Relaxed point defects in RbDySe2 (R-3m)

Each is one defect in a periodic cell, named by the atoms that it adds and removes. Nearby atoms may have rearranged, and its site needn't be the most stable one. Unless it was free, the lattice is the bulk crystal's, which may come from another functional.

Se in place of one Dy atom (Dy11Rb12Se25, charge -3), relaxed in r2SCAN+rVV10:
48
Lattice="-8.3744 2.4175 -7.8942 -2.0936 -8.4612 -7.8942 -10.468 1.2087 7.8942" pbc="T T T"
Dy -10.454 -3.586 -11.854
Se -10.479 -6.016 -10.287
Se -6.314 -6.016 -10.319
Se -12.504 -2.379 -10.286
Se -8.385 -2.404 -10.32
Rb -16.708 -4.774 -7.9
Rb -12.527 -4.772 -7.87
Rb -8.426 -4.818 -7.861
Rb -4.285 -4.807 -7.889
Rb -10.436 -1.098 -7.907
Rb -6.358 -1.529 -7.693
Se -8.009 -7.274 -5.758
Se -14.666 -3.565 -5.552
Se -10.445 -3.455 -5.569
Se -4.119 -7.233 -5.496
Se -18.838 -3.602 -5.53
Se -12.575 0.05 -5.463
Se -8.373 0.039 -5.488
Se -6.262 -3.654 -5.409
Dy -14.576 -5.985 -4.016
Dy -12.52 -2.463 -3.959
Dy -16.752 -2.386 -3.959
Dy -10.487 1.232 -3.96
Dy -14.77 1.409 -3.999
Dy -6.344 -6.05 -3.924
Dy -8.44 -2.494 -3.901
Dy -4.157 -2.39 -3.94
Dy -6.289 1.227 -3.949
Se -14.681 -1.191 -2.499
Se -2.023 -1.166 -2.451
Se -10.468 -1.16 -2.36
Se -6.254 -1.154 -2.389
Se -12.576 2.433 -2.377
Se -12.749 -4.718 -2.336
Se -8.216 -4.747 -2.295
Se -16.684 1.851 -1.861
Rb -12.509 -7.166 -0.055
Rb -10.486 -3.634 -0.083
Rb -12.776 -0.067 -0.112
Rb -3.993 -0.038 -0.087
Rb -6.19 -3.53 0.014
Rb -8.362 0.096 0.069
Se -10.811 1.178 2.078
Se -8.385 -2.422 2.335
Se -12.567 -2.404 2.373
Se -14.729 1.219 2.381
Dy -10.369 -1.049 3.882
Se -8.497 0.982 4.27

Se in place of one Dy atom (Dy11Rb12Se25, charge -5), relaxed in r2SCAN+rVV10:
48
Lattice="-8.3744 2.4175 -7.8942 -2.0936 -8.4612 -7.8942 -10.468 1.2087 7.8942" pbc="T T T"
Dy -10.424 -3.551 -11.837
Se -6.347 -6.015 -10.288
Se -8.377 -2.395 -10.316
Se -10.494 -5.999 -10.237
Se -12.46 -2.35 -10.231
Rb -4.323 -4.862 -7.855
Rb -16.736 -4.835 -7.906
Rb -10.366 -1.047 -7.908
Rb -12.52 -4.767 -7.816
Rb -8.444 -4.807 -7.816
Rb -6.414 -1.626 -7.708
Se -7.63 -7.225 -5.876
Se -10.44 -3.385 -5.558
Se -4.016 -7.26 -5.465
Se -18.838 -3.624 -5.507
Se -14.687 -3.552 -5.55
Se -8.38 0.028 -5.431
Se -12.572 0.062 -5.436
Se -6.251 -3.637 -5.334
Dy -14.644 -5.985 -4.036
Dy -16.78 -2.355 -3.952
Dy -14.874 1.597 -3.993
Dy -6.274 -6.049 -3.892
Dy -12.555 -2.451 -3.943
Dy -4.129 -2.378 -3.933
Dy -10.497 1.23 -3.93
Dy -6.318 1.228 -3.894
Dy -8.44 -2.489 -3.847
Se -14.719 -1.218 -2.525
Se -1.983 -1.151 -2.484
Se -12.546 2.453 -2.352
Se -12.753 -4.735 -2.343
Se -8.206 -4.749 -2.266
Se -10.488 -1.16 -2.306
Se -6.26 -1.152 -2.327
Se -16.699 1.867 -1.793
Rb -12.965 -0.095 -0.171
Rb -12.452 -7.201 -0.068
Rb -10.507 -3.652 -0.062
Rb -3.872 -0.138 -0.143
Rb -6.185 -3.522 0.051
Rb -8.375 0.184 0.196
Se -11.156 1.186 1.967
Se -8.397 -2.466 2.31
Se -12.584 -2.399 2.378
Se -14.832 1.211 2.422
Se -8.332 1.132 3.411
Dy -10.17 -0.799 3.881

Se in place of one Dy atom (Dy11Rb12Se25, charge -2, atomic moments summing to 0.6 μB), relaxed in r2SCAN+rVV10:
48
Lattice="-8.3744 2.4175 -7.8942 -2.0936 -8.4612 -7.8942 -10.468 1.2087 7.8942" pbc="T T T"
Dy -10.457 -3.627 -11.825
Se -6.339 -6.031 -10.252
Se -8.389 -2.442 -10.271
Se -10.492 -6.04 -10.25
Se -12.463 -2.37 -10.217
Rb -16.808 -4.801 -7.926
Rb -4.281 -4.795 -7.868
Rb -10.422 -1.096 -7.859
Rb -12.53 -4.848 -7.798
Rb -8.449 -4.802 -7.822
Rb -6.319 -1.321 -7.801
Rb -14.576 -1.171 -7.85
Se -7.867 -7.269 -5.673
Se -10.47 -3.437 -5.552
Se -4.187 -7.224 -5.451
Se -18.856 -3.624 -5.489
Se -14.687 -3.622 -5.509
Se -8.386 0.053 -5.457
Se -6.274 -3.607 -5.431
Se -12.607 0.042 -5.441
Se -10.169 -7.14 -4.831
Dy -14.808 1.328 -3.984
Dy -14.624 -5.978 -3.884
Dy -12.533 -2.469 -3.94
Dy -8.449 -2.474 -3.914
Dy -16.755 -2.422 -3.929
Dy -4.172 -2.381 -3.94
Dy -10.519 1.226 -3.921
Dy -6.3 1.209 -3.929
Dy -6.243 -5.937 -3.758
Se -14.703 -1.162 -2.448
Se -6.258 -1.175 -2.376
Se -2.055 -1.211 -2.42
Se -12.717 -4.753 -2.327
Se -8.246 -4.744 -2.3
Se -10.492 -1.173 -2.341
Se -12.601 2.444 -2.346
Se -16.838 2.183 -2.184
Rb -10.503 -3.678 -0.071
Rb -12.7 -0.05 -0.058
Rb -4.009 -0.083 -0.098
Rb -12.554 -7.182 -0.011
Rb -8.358 -0.026 0.001
Se -8.41 -2.491 2.345
Se -10.724 1.081 2.313
Se -12.583 -2.446 2.397
Se -14.679 1.231 2.408
Dy -10.434 -1.214 3.936

Se in place of one Dy atom (Dy11Rb12Se25, charge -4, atomic moments summing to 0.7 μB), relaxed in r2SCAN+rVV10:
48
Lattice="-8.3744 2.4175 -7.8942 -2.0936 -8.4612 -7.8942 -10.468 1.2087 7.8942" pbc="T T T"
Dy -10.441 -3.558 -11.85
Se -10.483 -6 -10.265
Se -6.328 -6.002 -10.311
Se -12.488 -2.364 -10.265
Se -8.38 -2.384 -10.336
Rb -16.757 -4.812 -7.929
Rb -12.536 -4.758 -7.855
Rb -8.418 -4.787 -7.857
Rb -4.296 -4.823 -7.875
Rb -10.393 -1.068 -7.916
Rb -6.367 -1.598 -7.697
Se -7.844 -7.256 -5.837
Se -14.682 -3.554 -5.561
Se -10.438 -3.423 -5.571
Se -4.087 -7.238 -5.478
Se -18.843 -3.606 -5.522
Se -8.373 0.037 -5.463
Se -12.568 0.061 -5.452
Se -6.257 -3.653 -5.368
Dy -14.609 -5.977 -4.029
Dy -12.531 -2.453 -3.961
Dy -16.766 -2.36 -3.965
Dy -14.828 1.48 -3.967
Dy -6.328 -6.052 -3.91
Dy -8.435 -2.486 -3.877
Dy -4.144 -2.381 -3.937
Dy -10.489 1.232 -3.945
Dy -6.301 1.231 -3.927
Se -14.696 -1.19 -2.517
Se -2.011 -1.152 -2.475
Se -6.257 -1.141 -2.359
Se -12.562 2.441 -2.365
Se -12.747 -4.723 -2.348
Se -8.204 -4.733 -2.275
Se -10.472 -1.155 -2.334
Se -16.761 1.849 -1.825
Rb -12.497 -7.177 -0.059
Rb -10.494 -3.638 -0.076
Rb -12.856 -0.085 -0.14
Rb -3.926 -0.076 -0.119
Rb -6.181 -3.514 0.031
Rb -8.365 0.171 0.174
Se -10.973 1.185 2.026
Se -8.388 -2.436 2.312
Se -12.565 -2.387 2.379
Se -14.774 1.217 2.396
Dy -10.255 -0.91 3.89
Se -8.316 1.105 3.896

Rb in place of one Se atom (Dy12Rb13Se23, charge +1), relaxed in r2SCAN+rVV10:
48
Lattice="-8.3744 2.4175 -7.8942 -2.0936 -8.4612 -7.8942 -10.468 1.2087 7.8942" pbc="T T T"
Dy -10.445 -3.249 -12.127
Se -6.344 -6.093 -10.293
Se -12.472 -2.466 -10.314
Se -8.459 -2.445 -10.3
Rb -10.547 -6.064 -10.091
Rb -4.207 -4.867 -7.916
Rb -16.746 -4.799 -7.941
Rb -10.436 -1.19 -7.911
Rb -6.321 -1.209 -7.914
Rb -12.783 -4.706 -7.713
Rb -8.188 -4.725 -7.73
Se -12.773 -0.12 -5.647
Se -8.364 -7.266 -5.544
Se -18.914 -3.668 -5.456
Se -10.476 -3.61 -5.546
Se -6.225 -3.596 -5.466
Se -4.077 -7.308 -5.392
Se -14.732 -3.622 -5.443
Se -8.367 0.124 -5.386
Dy -10.815 1.009 -4.249
Dy -5.95 1.045 -4.217
Dy -10.447 -6.029 -3.972
Dy -6.276 -6.043 -3.957
Dy -8.372 -2.415 -3.956
Dy -14.593 -6.05 -3.925
Dy -12.603 -2.472 -3.921
Dy -16.784 -2.437 -3.877
Dy -4.147 -2.392 -3.907
Dy -14.722 1.206 -3.923
Se -10.443 -1.15 -2.464
Se -12.499 2.413 -2.459
Se -12.541 -4.834 -2.355
Se -8.35 -4.82 -2.425
Se -2.067 -1.192 -2.371
Se -6.28 -1.118 -2.423
Se -16.743 2.44 -2.357
Se -14.675 -1.216 -2.349
Rb -6.355 -3.672 -0.084
Rb -12.472 0.058 -0.139
Rb -12.56 -7.249 -0.008
Rb -10.431 -3.639 -0.049
Rb -4.163 0.023 -0.019
Rb -8.373 -0.243 0.169
Se -12.531 -2.226 2.231
Se -14.479 1.143 2.241
Se -8.406 -2.481 2.45
Se -10.437 1.228 2.38
Dy -10.442 -1.147 3.965

Rb in place of one Se atom (Dy12Rb13Se23, charge +3), relaxed in r2SCAN+rVV10:
48
Lattice="-8.3744 2.4175 -7.8942 -2.0936 -8.4612 -7.8942 -10.468 1.2087 7.8942" pbc="T T T"
Dy -10.447 -3.204 -12.162
Se -6.403 -6.098 -10.275
Se -12.447 -2.467 -10.305
Se -8.503 -2.471 -10.284
Rb -10.511 -5.97 -10.135
Rb -20.919 -4.815 -7.881
Rb -16.74 -4.794 -7.92
Rb -4.216 -4.849 -7.899
Rb -10.441 -1.168 -7.882
Rb -6.325 -1.205 -7.896
Rb -12.753 -4.698 -7.698
Rb -8.206 -4.727 -7.694
Se -12.787 -0.119 -5.626
Se -8.351 -7.256 -5.49
Se -10.472 -3.585 -5.49
Se -4.075 -7.294 -5.377
Se -18.93 -3.66 -5.387
Se -14.738 -3.62 -5.414
Se -6.216 -3.573 -5.431
Se -8.369 0.136 -5.371
Dy -10.828 1.009 -4.265
Dy -5.938 1.044 -4.237
Dy -14.575 -6.035 -3.891
Dy -10.432 -6.01 -3.945
Dy -6.254 -6.031 -3.94
Dy -12.626 -2.468 -3.898
Dy -16.796 -2.426 -3.864
Dy -8.364 -2.384 -3.934
Dy -4.163 -2.388 -3.87
Dy -14.742 1.198 -3.904
Se -12.538 -4.821 -2.354
Se -8.352 -4.812 -2.414
Se -14.685 -1.209 -2.351
Se -2.072 -1.183 -2.356
Se -10.446 -1.091 -2.444
Se -6.277 -1.079 -2.402
Se -16.735 2.449 -2.356
Se -12.449 2.404 -2.447
Rb -6.363 -3.663 -0.068
Rb -12.497 0.068 -0.128
Rb -10.434 -3.612 -0.033
Rb -4.15 0.022 0.014
Rb -8.365 -0.19 0.178
Se -12.541 -2.161 2.265
Se -14.457 1.131 2.281
Se -10.436 1.247 2.398
Se -8.421 -2.463 2.47
Dy -10.43 -1.116 3.997

Rb in place of one Se atom (Dy12Rb13Se23, charge +2, atomic moments summing to 0.6 μB), relaxed in r2SCAN+rVV10:
48
Lattice="-8.3744 2.4175 -7.8942 -2.0936 -8.4612 -7.8942 -10.468 1.2087 7.8942" pbc="T T T"
Dy -10.443 -3.255 -12.137
Se -6.363 -6.098 -10.296
Se -12.469 -2.47 -10.323
Se -8.469 -2.46 -10.299
Rb -10.547 -6.066 -10.083
Rb -4.207 -4.864 -7.916
Rb -16.744 -4.804 -7.941
Rb -10.441 -1.191 -7.911
Rb -6.318 -1.211 -7.915
Rb -12.777 -4.7 -7.712
Rb -8.191 -4.728 -7.728
Se -12.774 -0.121 -5.645
Se -8.357 -7.266 -5.526
Se -10.473 -3.603 -5.528
Se -6.219 -3.592 -5.46
Se -4.081 -7.305 -5.4
Se -18.913 -3.667 -5.439
Se -14.733 -3.624 -5.439
Se -8.368 0.119 -5.397
Dy -10.813 1.01 -4.267
Dy -5.954 1.047 -4.231
Dy -10.44 -6.025 -3.972
Dy -6.268 -6.044 -3.958
Dy -8.369 -2.407 -3.958
Dy -14.589 -6.048 -3.92
Dy -12.609 -2.471 -3.921
Dy -16.786 -2.436 -3.881
Dy -4.156 -2.396 -3.9
Dy -14.725 1.198 -3.923
Se -10.444 -1.13 -2.463
Se -12.481 2.402 -2.461
Se -12.54 -4.834 -2.371
Se -8.352 -4.822 -2.428
Se -14.675 -1.218 -2.361
Se -2.072 -1.195 -2.374
Se -6.281 -1.11 -2.428
Se -16.739 2.438 -2.373
Rb -6.357 -3.672 -0.083
Rb -12.482 0.051 -0.134
Rb -12.553 -7.246 -0.009
Rb -10.437 -3.633 -0.048
Rb -4.163 0.018 -0.016
Rb -8.365 -0.238 0.169
Se -12.537 -2.217 2.249
Se -14.475 1.136 2.256
Se -10.435 1.23 2.378
Se -8.41 -2.48 2.452
Dy -10.438 -1.145 3.971

Rb in place of one Dy atom (Dy11Rb13Se24, charge -2), relaxed in r2SCAN+rVV10:
48
Lattice="-8.3744 2.4175 -7.8942 -2.0936 -8.4612 -7.8942 -10.468 1.2087 7.8942" pbc="T T T"
Dy -10.462 -3.635 -11.844
Se -10.466 -6.046 -10.264
Se -6.324 -6.033 -10.303
Se -8.383 -2.464 -10.304
Se -12.501 -2.414 -10.28
Rb -16.77 -4.837 -7.947
Rb -4.317 -4.814 -7.851
Rb -6.324 -1.336 -7.852
Rb -10.419 -1.085 -7.943
Rb -8.411 -4.859 -7.842
Rb -12.536 -4.835 -7.849
Rb -14.514 -1.13 -7.844
Se -8.108 -7.384 -5.614
Se -10.447 -3.334 -5.614
Se -4.141 -7.267 -5.491
Se -18.839 -3.626 -5.53
Se -14.67 -3.618 -5.544
Se -6.29 -3.634 -5.462
Se -12.529 0.018 -5.463
Se -8.361 0.044 -5.491
Dy -14.643 -6.034 -3.983
Rb -10.466 -6.045 -3.951
Dy -16.756 -2.425 -3.968
Dy -12.55 -2.434 -3.95
Dy -4.185 -2.418 -3.95
Dy -14.663 1.223 -3.951
Dy -6.283 1.215 -3.95
Dy -6.29 -6.057 -3.917
Dy -8.389 -2.423 -3.917
Dy -10.456 1.212 -3.931
Se -14.684 -1.228 -2.437
Se -10.467 -1.191 -2.355
Se -6.246 -1.162 -2.386
Se -2.081 -1.205 -2.438
Se -12.543 2.405 -2.356
Se -12.824 -4.707 -2.288
Se -8.117 -4.69 -2.257
Se -16.765 2.123 -2.286
Rb -12.521 -7.231 -0.059
Rb -10.478 -3.649 -0.053
Rb -12.7 -0.083 -0.056
Rb -8.36 0.019 0.047
Rb -4.053 -0.023 -0.05
Se -8.372 -2.44 2.349
Se -10.721 1.061 2.25
Se -12.592 -2.467 2.38
Se -14.712 1.203 2.379
Dy -10.449 -1.206 3.911

Dy in place of one Se atom (Dy13Rb12Se23, charge +1, atomic moments summing to 1.4 μB), relaxed in r2SCAN+rVV10:
48
Lattice="-8.3744 2.4175 -7.8942 -2.0936 -8.4612 -7.8942 -10.468 1.2087 7.8942" pbc="T T T"
Dy -10.54 -3.528 -12.501
Se -12.374 -2.609 -10.355
Se -6.341 -6.047 -10.255
Se -8.537 -2.583 -10.318
Dy -10.434 -4.705 -9.78
Rb -16.741 -4.878 -7.919
Rb -14.615 -1.254 -7.89
Rb -6.301 -1.252 -7.885
Rb -10.467 -1.174 -7.838
Rb -12.901 -4.863 -7.595
Rb -8.043 -4.897 -7.611
Se -4.327 -7.28 -5.747
Se -18.794 -3.685 -5.58
Se -8.381 -7.299 -5.455
Se -10.468 -3.665 -5.535
Se -12.564 -0.008 -5.498
Se -8.354 -0.01 -5.499
Se -14.712 -3.608 -5.397
Se -6.203 -3.616 -5.414
Dy -6.257 -6.096 -3.963
Dy -10.44 1.248 -4.042
Dy -6.275 1.164 -3.957
Dy -14.679 -6.058 -3.88
Dy -10.462 -6.066 -3.919
Dy -16.779 -2.436 -3.917
Dy -12.539 -2.405 -3.92
Dy -8.375 -2.433 -3.935
Dy -4.162 -2.389 -3.924
Dy -14.643 1.181 -3.934
Se -8.327 -4.863 -2.395
Se -12.548 -4.83 -2.375
Se -14.667 -1.209 -2.385
Se -10.438 -1.152 -2.421
Se -6.293 -1.247 -2.393
Se -2.089 -1.25 -2.36
Se -16.745 2.367 -2.383
Se -12.464 2.426 -2.402
Rb -14.664 -3.574 -0.074
Rb -10.399 -3.585 -0.058
Rb -12.554 0.088 -0.065
Rb -4.299 -0.074 -0.042
Rb -8.383 -0.014 0.034
Rb -18.826 3.575 -0.049
Se -12.566 -2.205 2.244
Se -8.379 -2.447 2.433
Se -14.643 1.211 2.411
Se -10.482 1.182 2.464
Dy -10.47 -1.225 3.959

Dy in place of one Se atom (Dy13Rb12Se23, charge +3, atomic moments summing to 1.4 μB), loosely relaxed in r2SCAN+rVV10:
48
Lattice="-8.3744 2.4175 -7.8942 -2.0936 -8.4612 -7.8942 -10.468 1.2087 7.8942" pbc="T T T"
Dy -10.088 -2.895 -12.022
Dy -11.382 -5.554 -11.357
Se -12.353 -2.671 -10.415
Se -6.21 -6.045 -10.172
Se -8.231 -2.235 -10.191
Rb -14.75 -1.39 -7.991
Rb -16.741 -4.855 -7.872
Rb -8.383 -4.826 -7.9
Rb -10.428 -1.201 -7.876
Rb -8.321 2.327 -7.867
Rb -12.588 -4.727 -7.716
Se -4.141 -7.158 -5.705
Se -12.867 -0.278 -5.69
Se -8.357 -7.289 -5.542
Se -14.768 -3.71 -5.451
Se -10.436 -3.572 -5.466
Se -6.266 -3.566 -5.498
Se -19.029 -3.712 -5.182
Se -8.436 0.232 -5.14
Dy -6.27 -6.031 -4.117
Dy -10.943 0.451 -4.07
Dy -10.409 -6.026 -3.97
Dy -14.73 1.17 -4.034
Dy -14.621 -6.094 -3.869
Dy -12.685 -2.661 -3.902
Dy -8.339 -2.487 -3.861
Dy -4.162 -2.389 -3.946
Dy -16.709 -2.42 -3.831
Dy -6.062 1.097 -3.771
Se -12.199 2.415 -2.555
Se -8.3 -4.924 -2.435
Se -2.065 -1.262 -2.371
Se -14.614 -1.155 -2.387
Se -16.623 2.461 -2.382
Se -12.536 -4.951 -2.34
Se -10.55 -1.487 -2.267
Se -6.225 -1.305 -2.319
Rb -12.542 0.222 -0.085
Rb -14.584 -3.492 -0.017
Rb -4.16 -0.069 0.021
Rb -8.397 -0.039 -0.015
Rb -10.443 -3.832 0.051
Rb -16.718 0.093 0.092
Se -12.479 -2.013 2.209
Se -8.421 -2.471 2.398
Se -14.642 1.224 2.445
Se -10.422 1.297 2.384
Dy -10.332 -1 3.962

Dy in place of one Se atom (Dy13Rb12Se23, charge +5), loosely relaxed in r2SCAN+rVV10:
48
Lattice="-8.3744 2.4175 -7.8942 -2.0936 -8.4612 -7.8942 -10.468 1.2087 7.8942" pbc="T T T"
Se -12.294 -4.956 -13.134
Dy -10.126 -3.128 -12.293
Dy -11.983 -5.12 -10.522
Se -12.402 -2.553 -10.31
Se -8.459 -2.465 -10.271
Se -6.343 -6.09 -10.224
Rb -16.697 -4.818 -7.892
Rb -10.399 -1.235 -7.885
Rb -8.283 -4.795 -7.776
Rb -12.71 -4.679 -7.407
Se -12.796 -0.22 -5.666
Se -8.328 -7.311 -5.491
Se -18.807 -3.674 -5.456
Se -6.18 -3.602 -5.467
Se -10.425 -3.594 -5.43
Se -8.3 0.05 -5.428
Se -14.736 -3.64 -5.35
Dy -10.738 0.709 -4.389
Dy -6.442 -5.939 -4.053
Dy -6.007 1.1 -4.086
Dy -14.785 1.105 -3.988
Dy -10.453 -6.039 -3.922
Dy -8.314 -2.407 -3.922
Dy -4.128 -2.312 -3.939
Dy -14.596 -6.057 -3.826
Dy -12.616 -2.528 -3.846
Dy -16.733 -2.439 -3.822
Se -8.33 -4.85 -2.412
Se -6.227 -1.16 -2.393
Se -10.427 -1.123 -2.419
Se -16.653 2.419 -2.364
Se -12.323 2.407 -2.449
Se -12.514 -4.869 -2.316
Se -14.63 -1.189 -2.34
Se -2.071 -1.244 -2.333
Rb -6.398 -3.703 -0.053
Rb -10.392 -3.6 -0.063
Rb -12.501 0.121 -0.087
Rb -14.635 -3.649 0.004
Rb -16.736 -0.011 -0.001
Rb -4.127 -0.016 0.017
Rb -18.759 3.585 -0.008
Rb -8.342 -0.121 0.104
Se -12.496 -2.094 2.226
Se -14.521 1.19 2.352
Se -10.429 1.233 2.432
Se -8.435 -2.477 2.452
Dy -10.39 -1.082 4.019

Dy in place of one Se atom (Dy13Rb12Se23, charge -1, atomic moments summing to 1.6 μB), loosely relaxed in r2SCAN+rVV10:
48
Lattice="-8.3744 2.4175 -7.8942 -2.0936 -8.4612 -7.8942 -10.468 1.2087 7.8942" pbc="T T T"
Se -12.405 -4.945 -13.24
Dy -10.231 -3.323 -12.126
Se -12.437 -2.483 -10.363
Se -6.318 -6.04 -10.253
Dy -11.686 -5.341 -10.345
Se -8.336 -2.351 -10.297
Rb -16.697 -4.887 -7.908
Rb -4.169 -4.888 -7.893
Rb -8.351 -4.807 -7.882
Rb -10.439 -1.296 -7.937
Rb -8.319 2.358 -7.87
Rb -12.758 -4.666 -7.51
Se -12.682 -0.177 -5.662
Se -8.3 -0.143 -5.595
Se -8.346 -7.276 -5.531
Se -10.451 -3.66 -5.48
Se -6.227 -3.662 -5.529
Se -18.729 -3.635 -5.544
Se -14.726 -3.63 -5.407
Dy -10.564 0.844 -4.23
Dy -6.265 -6.051 -3.975
Dy -8.314 -2.472 -3.966
Dy -4.166 -2.413 -3.958
Dy -14.609 1.192 -3.978
Dy -14.697 -6.079 -3.885
Dy -10.428 -6.068 -3.944
Dy -12.576 -2.499 -3.893
Dy -16.731 -2.383 -3.912
Dy -6.358 1.232 -3.909
Se -12.425 2.372 -2.483
Se -8.322 -4.892 -2.394
Se -10.431 -1.271 -2.408
Se -14.609 -1.204 -2.356
Se -6.26 -1.22 -2.382
Se -2.066 -1.225 -2.355
Se -16.685 2.405 -2.376
Se -12.538 -4.883 -2.345
Rb -6.347 -3.678 -0.058
Rb -12.493 0.109 -0.067
Rb -10.402 -3.632 -0.03
Rb -16.663 -0.037 -0.01
Rb -8.353 -0.011 -0.014
Rb -4.151 -0.003 0.008
Se -12.522 -2.217 2.218
Se -8.35 -2.413 2.382
Se -14.686 1.237 2.414
Se -10.463 1.24 2.407
Dy -10.407 -1.142 3.941

Dy in place of one Se atom (Dy13Rb12Se23, charge -3), loosely relaxed in r2SCAN+rVV10:
48
Lattice="-8.3744 2.4175 -7.8942 -2.0936 -8.4612 -7.8942 -10.468 1.2087 7.8942" pbc="T T T"
Dy -10.447 -3.838 -11.856
Se -6.273 -6.039 -10.263
Se -12.565 -2.407 -10.323
Se -8.365 -2.414 -10.262
Dy -10.453 -6.033 -9.927
Rb -16.733 -4.854 -7.936
Rb -10.496 -1.261 -7.944
Rb -12.73 -4.723 -7.799
Rb -8.186 -4.723 -7.784
Se -4.255 -7.229 -5.664
Se -18.775 -3.591 -5.669
Se -8.385 -0.072 -5.659
Se -12.562 -0.002 -5.566
Se -8.383 -7.256 -5.521
Se -14.69 -3.609 -5.479
Se -10.473 -3.631 -5.521
Se -6.24 -3.606 -5.498
Dy -6.21 -6.069 -3.971
Dy -14.717 -6.041 -3.958
Dy -10.47 -6.045 -3.96
Dy -12.538 -2.381 -3.956
Dy -4.181 -2.417 -3.951
Dy -8.359 -2.347 -3.971
Dy -14.61 1.208 -3.957
Dy -10.364 1.269 -4.041
Dy -6.444 1.328 -3.967
Dy -16.828 -2.462 -3.932
Se -12.561 -4.831 -2.412
Se -8.359 -4.827 -2.426
Se -14.64 -1.201 -2.4
Se -10.465 -1.195 -2.407
Se -6.27 -1.218 -2.429
Se -2.096 -1.211 -2.389
Se -16.742 2.416 -2.414
Se -12.544 2.414 -2.407
Rb -14.617 -3.594 -0.019
Rb -10.476 -3.606 -0.04
Rb -6.302 -3.64 -0.029
Rb -16.701 0.017 -0.02
Rb -12.524 0.02 -0.015
Rb -4.248 0.002 -0.05
Rb -8.366 -0.202 0.09
Se -8.375 -2.456 2.413
Se -12.55 -2.445 2.366
Se -14.67 1.23 2.364
Se -10.471 1.205 2.393
Dy -10.496 -1.268 3.937
Rb -10.47 1.205 7.875

Dy in place of one Se atom (Dy13Rb12Se23, charge +2, atomic moments summing to 0.7 μB), loosely relaxed in r2SCAN+rVV10:
48
Lattice="-8.3744 2.4175 -7.8942 -2.0936 -8.4612 -7.8942 -10.468 1.2087 7.8942" pbc="T T T"
Dy -10.486 -3.433 -12.599
Se -12.364 -2.613 -10.362
Se -6.422 -6.051 -10.252
Se -8.571 -2.602 -10.333
Dy -10.458 -4.637 -9.832
Rb -16.724 -4.883 -7.927
Rb -14.632 -1.251 -7.888
Rb -6.308 -1.269 -7.889
Rb -10.477 -1.171 -7.836
Rb -8.05 -4.863 -7.57
Rb -12.892 -4.848 -7.59
Se -4.245 -7.316 -5.643
Se -18.793 -3.682 -5.594
Se -8.376 -7.304 -5.453
Se -10.47 -3.665 -5.516
Se -12.585 -0.043 -5.498
Se -8.36 -0.037 -5.502
Se -14.721 -3.62 -5.389
Se -6.176 -3.625 -5.394
Dy -10.492 1.132 -4.06
Dy -6.273 -6.101 -3.955
Dy -6.266 1.132 -4.016
Dy -10.46 -6.06 -3.909
Dy -14.682 -6.047 -3.863
Dy -16.776 -2.439 -3.923
Dy -12.556 -2.438 -3.903
Dy -8.368 -2.45 -3.926
Dy -4.159 -2.361 -3.916
Dy -14.659 1.171 -3.925
Se -8.318 -4.874 -2.391
Se -12.558 -4.844 -2.354
Se -14.68 -1.22 -2.378
Se -10.441 -1.18 -2.412
Se -6.286 -1.223 -2.39
Se -2.087 -1.244 -2.357
Se -16.738 2.363 -2.376
Se -12.427 2.421 -2.416
Rb -14.692 -3.599 -0.075
Rb -10.378 -3.582 -0.074
Rb -12.556 0.116 -0.088
Rb -4.256 -0.06 -0.017
Rb -8.388 -0.001 0.035
Rb -18.818 3.55 -0.045
Se -12.549 -2.137 2.218
Se -8.391 -2.442 2.44
Se -14.64 1.212 2.403
Se -10.486 1.209 2.468
Dy -10.458 -1.172 3.951

Dy in place of one Se atom (Dy13Rb12Se23, charge +4, atomic moments summing to 0.5 μB), loosely relaxed in r2SCAN+rVV10:
48
Lattice="-8.3744 2.4175 -7.8942 -2.0936 -8.4612 -7.8942 -10.468 1.2087 7.8942" pbc="T T T"
Se -12.305 -4.962 -13.13
Dy -10.107 -3.189 -12.217
Dy -12.062 -5.099 -10.48
Se -12.418 -2.496 -10.308
Se -8.38 -2.396 -10.28
Se -6.318 -6.058 -10.227
Rb -4.16 -4.867 -7.884
Rb -16.69 -4.835 -7.887
Rb -8.374 -4.826 -7.866
Rb -10.388 -1.246 -7.898
Rb -12.672 -4.704 -7.412
Se -12.731 -0.195 -5.645
Se -8.34 -7.3 -5.51
Se -18.769 -3.648 -5.491
Se -6.201 -3.618 -5.493
Se -8.289 -0.015 -5.474
Se -14.715 -3.634 -5.375
Se -10.421 -3.613 -5.432
Dy -10.659 0.705 -4.326
Dy -6.443 -5.95 -4.067
Dy -14.745 1.129 -3.991
Dy -6.126 1.165 -3.992
Dy -10.452 -6.047 -3.918
Dy -12.598 -2.534 -3.85
Dy -16.711 -2.415 -3.854
Dy -8.315 -2.43 -3.924
Dy -4.144 -2.307 -3.948
Dy -14.629 -6.056 -3.836
Se -8.322 -4.864 -2.403
Se -14.613 -1.189 -2.353
Se -10.442 -1.199 -2.404
Se -6.23 -1.183 -2.387
Se -16.653 2.417 -2.37
Se -12.4 2.372 -2.44
Se -12.522 -4.881 -2.32
Se -2.071 -1.24 -2.346
Rb -6.374 -3.684 -0.04
Rb -10.385 -3.614 -0.047
Rb -16.699 -0.011 0.001
Rb -8.357 -0.011 0.02
Rb -4.119 -0.007 0.02
Rb -12.515 0.1 -0.044
Rb -18.761 3.576 0.002
Se -12.497 -2.162 2.252
Se -8.398 -2.437 2.418
Se -14.6 1.234 2.399
Se -10.441 1.236 2.437
Dy -10.384 -1.091 3.999
